Relaxed structures: amorphous Ni54Ta19Si17Cu10

A learned potential made each cell by melting and quenching, and DFT then relaxed it at 0 K.

A cell of the glass, with its volume free (Cu10Ni53Si17Ta18), relaxed in r2SCAN:
98
Lattice="10.6195 0 0 0 10.6195 0 0 0 10.6195" pbc="T T T"
Ni 10.378 8.069 0.1
Ni 1.281 1.534 0.183
Si 9.69 1.787 0.361
Ni 4.569 4.101 0.356
Si 6.485 5.724 0.361
Ni 7.99 7.524 0.404
Ni 8.712 10.011 0.362
Ni 5.696 7.994 0.547
Cu 4.836 10.373 0.842
Si 9.609 5.859 1.07
Ni 3.429 8.193 1.36
Ni 0.181 10.361 1.35
Ta 7.331 1.229 1.474
Si 2.781 5.358 1.48
Ni 0.704 4.301 1.635
Si 4.847 2.05 1.82
Ni 2.684 2.969 1.813
Ni 9.05 3.483 1.765
Ni 7.055 9.379 1.911
Ni 2.456 0.441 2.023
Cu 6.482 3.93 1.958
Ni 4.885 6.135 2.1
Ni 0.933 6.742 2.111
Ta 9.361 8.424 2.323
Si 1.53 8.85 2.345
Cu 7.267 6.538 2.57
Ta 0.443 1.998 2.657
Si 5.247 8.375 2.877
Ni 8.923 0.197 3.087
Ni 5.551 0.102 3.155
Ni 9.586 5.411 3.276
Si 8.398 2.571 3.649
Ta 4.185 4.186 3.557
Ni 3.666 1.659 3.703
Si 1.254 5.115 3.78
Ni 3.278 9.683 3.751
Ni 0.534 10.175 3.808
Ta 3.003 7.091 3.865
Ni 6.054 2.37 4.022
Ni 7.104 4.586 4.158
Ni 7.497 8.543 4.161
Ni 1.814 3.065 4.537
Ta 10.599 7.449 4.578
Si 8.242 6.361 4.843
Ni 10.128 1.652 4.965
Ta 5.534 6.482 5.012
Cu 7.451 0.545 5.056
Ni 5.119 8.869 5.149
Si 9.411 9.83 5.206
Si 4.972 0.626 5.252
Ta 2.089 0.73 5.346
Ni 1.8 8.869 5.479
Ta 10.117 4.29 5.665
Ni 7.894 3.008 5.776
Si 5.597 3.942 5.943
Ta 3.008 4.918 5.97
Ni 3.851 2.368 6.173
Ni 1.195 6.559 6.377
Ni 3.412 7.459 6.402
Ta 7.61 8.19 6.665
Ni 7.26 5.371 6.753
Ni 3.706 10.1 6.788
Ni 0.296 0.327 6.921
Ni 9.464 6.432 6.868
Ni 6.149 10.267 6.906
Cu 1.469 2.894 6.977
Ni 10.254 8.681 7.001
Si 9.319 1.863 7.122
Ni 8.476 10.43 7.448
Ni 4.911 5.856 7.46
Si 5.096 8.304 7.534
Ta 6.619 2.021 7.681
Cu 1.91 9.124 7.9
Ni 8.657 3.758 8.032
Ni 0.323 4.835 8.051
Ni 2.522 5.793 8.275
Cu 2.255 1.064 8.354
Ta 4.233 3.418 8.403
Ni 4.655 0.757 8.463
Si 0.469 7.183 8.503
Ni 0.059 2.267 8.843
Ni 6.505 7.233 8.946
Cu 8.788 8.475 8.942
Ni 6.29 4.72 8.961
Ta 8.673 5.903 9.19
Ta 10.575 10.333 9.311
Ni 8.271 1.292 9.371
Ni 4.156 9.055 9.482
Ta 6.628 9.911 9.479
Ta 1.954 3.786 9.89
Ta 4.094 6.457 9.948
Ni 2.021 8.01 9.983
Ni 5.893 1.872 10.177
Ni 9.986 4.054 10.196
Cu 3.578 1.685 10.447
Cu 7.641 3.484 10.376
Ni 1.004 5.945 10.364
Si 2.409 10.125 10.568

A cell of the glass, with its volume free (Cu10Ni55Si17Ta20), relaxed in r2SCAN:
102
Lattice="10.7907 0 0 0 10.7907 0 0 0 10.7907" pbc="T T T"
Ni 0.264 0.626 0.226
Cu 8.992 2.626 0.268
Ni 6.238 5.868 0.286
Ni 9.821 7.292 0.348
Cu 3.304 8.255 0.274
Ni 8.847 5.058 0.43
Ni 6.447 1.273 0.606
Cu 2.563 2.524 0.579
Ni 2.847 0.027 0.672
Ni 0.739 4.76 0.811
Si 7.467 7.678 0.933
Ta 5.173 9.878 1.33
Ni 7.779 9.977 1.358
Ta 3.094 5.451 1.485
Ni 0.598 2.525 1.732
Ni 1.166 7.092 1.868
Ni 4.867 7.324 1.918
Ni 10.75 9.451 1.935
Ni 7.301 2.882 2.132
Ta 9.326 1.053 2.23
Ni 5.338 4.689 2.167
Si 10.177 5.925 2.174
Ta 4.393 2.405 2.388
Ni 9.609 3.765 2.444
Ni 1.462 0.544 2.595
Ta 7.573 5.543 2.596
Ni 9.084 7.769 2.635
Ta 2.442 8.974 2.574
Ni 3.887 0.213 3.094
Ni 6.717 8.462 3.06
Ta 6.647 0.71 3.447
Ta 1.276 4.337 3.396
Ni 2.882 6.718 3.624
Ni 8.576 9.705 3.814
Ni 0.049 2.132 4.03
Si 10.671 10.528 4.027
Ni 6.058 3.516 4.111
Ni 3.716 4.345 4.095
Ni 4.509 8.822 4.107
Ni 0.461 8.179 4.154
Ni 2.578 2.092 4.32
Ni 9.664 5.534 4.3
Ta 5.447 6.406 4.266
Ta 8.405 3.111 4.451
Si 8.178 7.36 4.707
Ta 2.238 10.446 4.994
Ni 4.826 0.268 5.235
Ni 8.814 0.798 5.174
Ni 7.454 5.236 5.216
Si 4.564 2.471 5.443
Ni 1.028 5.966 5.377
Si 10.724 3.831 5.611
Ni 2.513 8.118 5.649
Ta 6.684 9.396 5.59
Si 3.245 5.935 5.749
Ni 6.73 1.815 6.018
Cu 10.106 9.679 6.053
Ni 5.253 4.508 6.231
Ta 0.383 1.289 6.458
Ta 2.397 3.594 6.492
Ni 4.727 7.514 6.454
Ni 6.997 6.939 6.728
Si 0.564 7.874 6.695
Ni 3.076 1.152 6.809
Si 4.057 9.628 6.845
Ni 8.951 2.583 6.927
Ta 9.521 5.81 6.907
Si 7.288 4.151 7.163
Cu 8.701 8.389 7.392
Ni 1.807 9.825 7.481
Ta 8.132 0.194 7.566
Cu 5.376 0.604 7.715
Ni 3.789 5.417 7.834
Ni 1.307 5.872 7.833
Cu 0.206 3.643 7.931
Ni 6.106 8.971 8.011
Ni 4.163 2.826 8.35
Ta 2.886 7.76 8.427
Si 5.524 6.765 8.476
Ni 10.402 10.242 8.496
Ni 10.57 7.7 8.828
Si 9.91 1.697 8.874
Cu 6.863 2.212 8.883
Ni 5.905 4.547 8.88
Ni 8.694 3.959 8.97
Ta 1.891 1.091 9.052
Ta 8.001 6.441 9.22
Ni 3.944 9.996 9.298
Ta 2.402 4.289 9.456
Si 10.483 5.395 9.536
Ni 8.119 8.873 9.733
Si 6.43 10.472 9.721
Ni 1.48 9.38 9.985
Ni 4.068 6.173 10.148
Ni 8.582 0.454 10.206
Si 4.407 1.346 10.25
Ni 0.421 2.93 10.206
Cu 1.517 6.728 10.328
Ni 5.714 8.194 10.322
Si 10.057 9.451 10.618
Cu 4.67 3.663 10.786
Si 7.015 3.783 10.784

A cell of the glass, with its volume free (Cu10Ni53Si17Ta18), relaxed in r2SCAN:
98
Lattice="10.6179 0 0 0 10.6179 0 0 0 10.6179" pbc="T T T"
Ni 4.355 2.447 0.033
Ni 6.475 3.599 0.029
Si 0.428 4.844 0.101
Ni 8.676 4.872 0.06
Ni 1.6 6.826 0.266
Ni 4.808 0.083 0.435
Ni 1.639 2.845 0.368
Ta 2.752 9.077 0.731
Ta 0.268 0.676 0.754
Ni 6.784 6.158 0.79
Cu 5.582 8.274 0.873
Ta 8.105 1.738 0.983
Si 8.314 7.698 1.405
Ni 0.212 8.597 1.401
Ni 3.739 6.693 1.505
Ni 5.095 4.661 1.838
Si 3.327 3.321 1.883
Ni 9.912 3.593 1.858
Ni 10.119 6.15 1.852
Si 7.472 4.399 1.975
Ni 8.814 9.886 2.081
Ni 6.346 10.502 2.096
Ni 3.369 0.884 2.166
Cu 5.798 2.307 2.201
Ni 1.648 4.814 2.158
Si 1.7 7.214 2.553
Cu 1.397 2.186 2.691
Ni 5.821 6.788 2.909
Ta 4.133 9.094 2.944
Ni 9.852 1.272 3.011
Ta 1.202 9.954 3.337
Ni 8.067 2.949 3.454
Si 7.703 0.767 3.644
Ta 9.763 7.812 3.683
Ta 6.947 8.844 3.812
Ni 4.207 2.979 3.938
Cu 9.075 5.134 3.874
Ta 3.618 5.467 3.89
Ni 6.345 4.655 3.982
Ni 5.215 0.599 4.094
Si 10.387 3.208 4.079
Ni 0.851 5.904 4.266
Si 2.863 1.148 4.383
Ni 1.967 3.639 4.553
Ni 2.61 7.826 4.556
Ni 9.54 10.12 4.628
Si 7.466 6.476 4.905
Si 5.002 7.408 4.93
Ni 0.691 1.244 5.082
Ta 6.323 2.527 5.283
Ni 8.979 1.916 5.429
Ni 7.267 10.544 5.705
Ta 4.022 9.711 5.772
Ni 9.747 6.512 5.926
Ni 4.108 1.735 6.13
Ni 3.817 4.148 6.07
Ni 0.004 4.185 6.057
Ta 0.838 8.408 6.103
Si 8.535 8.605 6.093
Si 1.831 5.418 6.347
Ni 5.749 5.441 6.314
Ta 8.019 4.209 6.447
Ni 3.58 6.852 6.58
Ni 6.026 8.56 6.671
Cu 1.882 2.679 6.821
Cu 1.932 0.196 6.915
Ta 9.855 0.18 7.069
Ni 7.657 6.794 7.196
Si 5.791 0.573 7.264
Ni 7.65 1.744 7.395
Ni 9.872 2.699 7.666
Ni 3.034 8.799 7.83
Ni 9.723 8.045 7.97
Ta 5.386 3.259 8.116
Si 5.395 6.806 8.097
Ni 7.628 9.749 8.107
Ni 3.598 5.084 8.246
Ta 9.562 5.452 8.342
Cu 1.459 6.789 8.34
Ni 3.868 0.879 8.367
Ni 1.165 4.31 8.515
Cu 0.922 1.482 8.824
Ni 6.907 5.203 8.832
Si 2.894 2.933 9.013
Si 8.042 3.191 9.068
Ta 1.183 9.382 9.134
Ta 5.128 9.361 9.072
Ni 8.911 0.973 9.324
Ni 6.335 1.329 9.508
Cu 7.409 7.596 9.515
Ni 3.707 7.25 9.618
Ni 10.032 2.921 10.117
Ta 9.285 9.36 10.086
Si 5.012 5.42 10.21
Ni 9.96 7.011 10.201
Cu 2.635 0.767 10.354
Ni 2.947 4.798 10.577
Ni 7.099 9.926 10.604

A cell of the glass, with its volume free (Cu10Ni55Si17Ta20), relaxed in r2SCAN:
102
Lattice="10.7727 0 0 0 10.7727 0 0 0 10.7727" pbc="T T T"
Ni 1.185 7.287 0.092
Ni 8.591 0.394 0.289
Ni 6.159 1.064 0.295
Cu 3.259 5.291 0.337
Ni 9.563 6.561 0.326
Ni 7.021 7.164 0.331
Ni 5.123 3.394 0.358
Ta 1.582 2.847 0.519
Si 6.703 9.533 0.692
Si 4.034 1.341 1.083
Si 5.533 5.61 1.127
Ta 0.187 10.46 1.065
Ta 7.638 2.788 1.151
Ni 8.903 8.835 1.295
Ni 10.024 2.107 1.426
Ni 4.934 7.968 1.372
Ni 7.832 5.292 1.567
Ni 3.028 9.923 1.658
Si 2.59 7.726 1.759
Si 10.058 4.765 1.889
Ni 1.514 5.466 2.058
Cu 0.181 7.583 2.257
Ni 5.319 10.571 2.314
Ta 3.6 3.596 2.409
Ta 7.94 0.318 2.671
Ni 6.11 3.97 2.661
Ni 1.024 3.157 2.842
Cu 3.833 6.144 2.855
Ni 6.817 8.805 3
Ta 8.598 7.109 3.197
Ni 0.006 0.8 3.32
Ta 2.501 0.965 3.3
Ni 6.123 6.399 3.409
Si 9.98 9.477 3.378
Ni 1.493 9.446 3.479
Ni 5.063 1.792 3.626
Ta 4.223 8.807 3.735
Ta 9.577 2.953 3.785
Ni 8.031 4.826 3.898
Cu 1.954 7.147 4.029
Ni 10.527 5.484 4.087
Si 7.102 2.423 4.196
Ni 4.653 4.414 4.492
Ta 2.155 4.607 4.578
Ni 10.648 7.904 4.897
Ni 8.855 0.998 5.012
Ni 8.469 9.093 4.995
Ni 0.803 2.215 5.133
Ni 3.333 2.509 5.145
Ta 6.388 10.673 5.093
Si 6.52 7.869 5.159
Ni 3.909 0.099 5.29
Ni 3.963 6.647 5.37
Si 6.464 5.165 5.455
Ni 0.04 10.384 5.586
Ni 8.271 3.475 5.943
Ni 5.702 2.743 6.031
Ta 2.159 9.087 6.03
Ta 8.821 6.235 6.132
Si 10.55 4.132 6.181
Ni 4.837 8.845 6.414
Ta 1.223 6.305 6.485
Ni 2.005 0.814 6.625
Si 8.616 10.484 6.815
Ni 1.955 3.484 6.951
Ta 4.207 4.685 7.019
Ni 7.526 1.579 7.111
Ni 5.896 6.735 7.148
Ni 7.371 8.685 7.25
Ta 10.254 1.731 7.341
Si 3.861 2.013 7.271
Ta 10.136 8.472 7.303
Cu 5.334 0.222 7.449
Ni 6.849 4.634 7.606
Si 3.581 7.276 7.61
Ni 9.167 4.122 8.116
Cu 3.374 9.842 8.292
Ni 1.547 7.973 8.494
Ni 0.93 10.328 8.502
Si 1.853 1.709 8.72
Cu 10.555 6.155 8.734
Ta 6.021 2.681 8.773
Ni 2.379 5.664 8.751
Ta 7.996 6.507 8.849
Ni 0.688 3.707 8.885
Ni 9.38 10.592 8.892
Cu 6.991 0.056 9.06
Ta 5.657 8.41 9.072
Cu 3.373 3.568 9.284
Ni 8.382 2.176 9.43
Cu 5.218 5.628 9.426
Ni 4.163 1.273 9.459
Ni 8.098 8.805 9.729
Ni 10.693 1.514 9.936
Ni 3.577 7.508 10.031
Si 10.35 8.586 9.978
Ni 7.28 4.432 10.061
Si 2.183 9.235 10.289
Ni 9.635 3.982 10.549
Si 0.806 5.188 10.59
Ni 4.525 9.949 10.569
Ni 2.179 0.603 10.663

A cell of the glass, with its volume free (Cu10Ni53Si17Ta18), relaxed in r2SCAN:
98
Lattice="10.6357 0 0 0 10.6357 0 0 0 10.6357" pbc="T T T"
Si 6.684 8.421 0.135
Ta 9.566 1.209 0.313
Ta 7.592 3.794 0.409
Ni 10.1 3.809 0.407
Cu 1.533 0.419 0.521
Ni 7.023 1.077 0.804
Ni 3.223 2.493 0.768
Ta 0.479 8.605 0.792
Ni 1.843 4.709 0.858
Ni 8.728 9.375 1.061
Ta 8.589 6.617 1.239
Si 4.221 0.535 1.261
Ni 5.954 6.518 1.281
Ni 2.673 7.23 1.263
Ni 4.747 8.872 1.465
Si 4.005 5.151 1.585
Ni 0.841 2.325 1.713
Ni 5.309 3.032 1.855
Ni 2.527 9.787 2.236
Ni 0.239 6.417 2.318
Ni 10.621 0.026 2.383
Ni 9.034 4.508 2.524
Ni 7.572 2.535 2.637
Si 8.359 0.259 2.751
Ta 6.956 8.388 2.762
Cu 2.882 3.352 2.88
Si 0.646 4.164 2.875
Cu 6.102 0.386 3.01
Ni 4.405 6.999 3.035
Ta 6.691 5.11 3.074
Ni 2.38 5.65 3.284
Ni 3.921 1.282 3.374
Ni 9.742 2.196 3.437
Si 1.995 7.832 3.364
Ta 9.742 8.491 3.475
Ni 4.478 4.65 4.03
Ta 1.497 1.531 4.065
Si 5.848 2.726 4.098
Ta 4.263 9.346 4.097
Ni 1.2 9.715 4.346
Si 5.893 7.166 4.645
Ni 10.15 4.802 4.706
Si 9.772 0.279 4.817
Ni 8.008 3.75 4.753
Ni 0.662 6.91 4.98
Ni 7.747 1.406 5.051
Cu 1.881 4.106 5.085
Ta 8.399 6.649 5.15
Ta 7.434 9.477 5.212
Cu 5.409 0.801 5.349
Cu 3.887 2.805 5.532
Ta 3.5 6.511 5.505
Ni 3.045 0.416 5.602
Cu 10.2 2.602 5.888
Ni 2.45 8.642 5.912
Ta 6.146 4.832 6.042
Ni 0.816 0.508 6.331
Ta 10.401 8.855 6.444
Ni 4.785 9.424 6.548
Si 0.475 4.814 6.795
Ni 5.993 7.314 6.752
Ni 8.834 4.566 6.886
Si 7.885 2.587 7.002
Ni 9.066 0.51 7.206
Ni 1.605 6.782 7.237
Ni 2.876 4.798 7.255
Ta 1.939 2.405 7.433
Ni 9.888 6.687 7.438
Ni 4.274 1.136 7.512
Ni 8.116 8.642 7.531
Ta 6.531 0.234 7.672
Si 4.683 3.4 7.698
Si 7.691 6.328 7.816
Cu 2.472 10.041 7.782
Cu 3.708 7.758 7.951
Ni 4.916 5.692 8.269
Cu 9.95 2.812 8.469
Ni 6.794 4.019 8.476
Ni 5.925 8.528 8.68
Si 0.934 8.209 8.806
Ni 0.64 0.687 8.878
Ni 0.915 4.598 8.98
Si 9.69 9.8 9.033
Ni 7.807 1.906 9.208
Ni 3.204 3.822 9.411
Ni 9.042 5.15 9.355
Ni 3.075 1.058 9.477
Ni 2.292 6.498 9.593
Ni 9.198 7.689 9.669
Ni 7.652 10.131 9.672
Ta 5.323 2.165 9.907
Ni 6.939 6.263 9.852
Ni 5.244 10.325 10.038
Si 1.294 2.624 10.097
Ni 4.545 7.139 10.207
Ta 3.051 9.137 10.197
Ni 5.265 4.601 10.467
Si 0.204 6.083 10.535

A cell of the glass, with its volume free (Cu10Ni55Si17Ta20), relaxed in r2SCAN:
102
Lattice="10.792 0 0 0 10.792 0 0 0 10.792" pbc="T T T"
Ni 0.233 9.632 0.208
Si 6.661 2.46 0.273
Cu 9.112 2.272 0.489
Cu 4.246 2.969 0.486
Ta 3.585 5.541 0.5
Ta 10.237 7.317 0.598
Ni 2.516 10.201 0.578
Ni 4.973 0.616 0.657
Si 9.366 0.094 0.927
Ta 10.502 4.486 1.125
Ta 6.199 9.287 1.121
Ni 6.066 4.384 1.343
Cu 3.656 8.098 1.365
Ni 1.516 6.378 1.777
Ni 7.249 0.734 1.924
Ni 0.555 2.309 1.922
Cu 5.591 6.644 1.887
Ni 8 7.678 1.865
Si 1.415 8.62 1.922
Ta 2.849 1.322 1.997
Ni 2.309 4.017 1.966
Si 7.958 5.381 2.087
Ni 9.633 9.216 2.438
Ni 0.78 10.674 2.513
Ni 7.952 3.162 2.719
Ta 5.519 2.346 2.8
Ni 9.463 1.136 2.866
Ni 9.931 6.174 2.936
Ni 3.133 9.787 2.982
Si 4.276 4.792 3.105
Ni 5.237 0.013 3.247
Cu 5.097 8.431 3.382
Ni 10.286 3.659 3.582
Ni 7.356 9.403 3.624
Si 1.109 5.168 3.759
Ni 6.995 6.827 3.82
Ta 2.979 7.079 3.832
Ni 0.472 7.976 3.977
Si 0.669 1.497 4.098
Cu 2.443 2.971 4.08
Ni 7.461 0.887 4.27
Si 8.942 7.846 4.319
Si 1.677 9.813 4.633
Ni 3.28 0.82 4.676
Ni 4.765 3.183 4.928
Ta 9.742 10.283 4.886
Si 7.186 3.03 5.029
Ta 8.839 5.105 5.012
Ni 9.446 2.029 5.115
Ni 2.916 4.868 5.327
Ta 5.707 5.454 5.306
Si 5.873 8.35 5.461
Ni 3.773 9.285 5.49
Ta 5.531 0.682 5.741
Cu 1.124 6.399 5.797
Ta 0.553 3.501 6.037
Ni 1.211 0.628 6.24
Ni 7.603 6.972 6.192
Ni 7.726 9.456 6.204
Ni 3.68 6.956 6.268
Ni 9.886 7.719 6.385
Ni 1.324 8.777 6.638
Ni 7.8 1.161 6.738
Ta 3.23 2.412 6.742
Ni 8.77 3.339 6.925
Cu 5.992 3.139 7.161
Ni 10.188 5.356 7.178
Si 10.13 1.411 7.333
Si 4.117 4.895 7.293
Ni 3.363 0.058 7.434
Ni 5.413 9.628 7.435
Ni 9.9 9.968 7.359
Ni 1.756 4.656 7.802
Ta 5.697 7.122 7.941
Si 3.253 8.511 7.862
Ta 7.839 5.197 8.075
Si 1.011 6.776 8.187
Ni 1.349 2.083 8.349
Ni 8.321 7.873 8.302
Si 7.777 10.337 8.316
Ta 5.357 1.168 8.849
Ni 3.33 6.328 8.835
Ta 1.316 10.35 8.853
Ni 7.7 2.517 8.988
Ni 3.464 3.504 9.019
Ni 10.558 8.373 8.987
Ta 10.236 3.499 9.101
Ni 9.578 0.522 9.406
Ta 5.62 4.58 9.538
Ni 9.729 5.999 9.467
Ni 6.463 9.027 9.48
Cu 4.109 9.642 9.724
Ni 3.08 1.224 9.851
Ni 1.285 5.443 10.157
Cu 2.024 7.896 10.252
Ni 7.283 0.388 10.379
Ni 4.942 7.333 10.352
Ta 7.329 6.77 10.465
Si 1.83 3.183 10.62
Ni 8.609 9.072 10.575
Ni 0.669 1.251 10.661
Ni 8.184 4.379 10.651
